Relaxed crystal structures

Mg4MnTe4S (I-4), relaxed in r2SCAN+rVV10:
{"group": "I-4", "cell": {"a": 9.867, "c": 6.258}, "sites": [["Mg", "8g", 0.0913, 0.3147, 0.4736], ["Mn", "2a", 0, 0, 0], ["Te", "8g", 0.0997, 0.7963, 0.7529], ["S", "2c", 0, 0.5, 0.25]]}

MgTeS3 (P63), relaxed in r2SCAN+rVV10:
{"group": "P6_3", "cell": {"a": 6.435, "c": 6.718}, "sites": [["Mg", "2a", 0, 0, 0.075], ["Te", "2b", "1/3", "2/3", -0.0294], ["S", "6c", 0.3049, 0.3119, 0.8324]]}

MgTeS3 (R3c), relaxed in r2SCAN+rVV10:
{"group": "R3c", "cell": {"a": 6.429, "c": 18.898}, "sites": [["Mg", "6a", 0, 0, 0.005], ["Te", "6a", 0, 0, 0.3015], ["S", "18b", 0.3527, 0.0114, 0.2502]]}

MnS (P63mc), relaxed in r2SCAN+rVV10:
{"group": "P6_3mc", "cell": {"a": 3.898, "c": 6.408}, "sites": [["Mn", "2b", "1/3", "2/3", 0], ["S", "2b", "1/3", "2/3", 0.3736]]}

Mn2TeS (Pmn21), relaxed in r2SCAN+rVV10:
{"group": "Pmn2_1", "cell": {"a": 4.161, "b": 7.315, "c": 6.606}, "sites": [["Mn", "2a", 0, 0.0318, 0.347], ["Mn", "2a", 0, 0.3988, 0.0728], ["Te", "2a", 0, 0.3846, 0.4864], ["S", "2a", 0, 0.0814, -0.0138]]}

MgMnS2 (Pmn21), relaxed in r2SCAN+rVV10:
{"group": "Pmn2_1", "cell": {"a": 4.026, "b": 6.914, "c": 6.476}, "sites": [["Mg", "2a", 0, 0.0657, 0.658], ["Mn", "2a", 0, 0.4377, 0.3403], ["S", "2a", 0, 0.0904, 0.2793], ["S", "2a", 0, 0.4179, 0.7169]]}

Mg4Te3S (P3m1), relaxed in r2SCAN+rVV10:
{"group": "P3m1", "cell": {"a": 4.422, "c": 14.379}, "sites": [["S", "1a", 0, 0, 0], ["Mg", "1b", "1/3", "2/3", 0.0371], ["Te", "1b", "1/3", "2/3", 0.2314], ["Mg", "1a", 0, 0, 0.3013], ["Te", "1a", 0, 0, 0.4956], ["Mg", "1b", "1/3", "2/3", 0.5658], ["Te", "1b", "1/3", "2/3", 0.76], ["Mg", "1a", 0, 0, 0.8313]]}

Mg2TeS (Pna21), relaxed in r2SCAN+rVV10:
{"group": "Pna2_1", "cell": {"a": 7.419, "b": 8.545, "c": 6.918}, "sites": [["S", "4a", 0.0756, 0.1269, 0], ["Te", "4a", 0.4086, 0.1228, 0.5007], ["Mg", "4a", 0.0618, 0.1057, 0.354], ["Mg", "4a", 0.395, 0.1441, 0.9035]]}
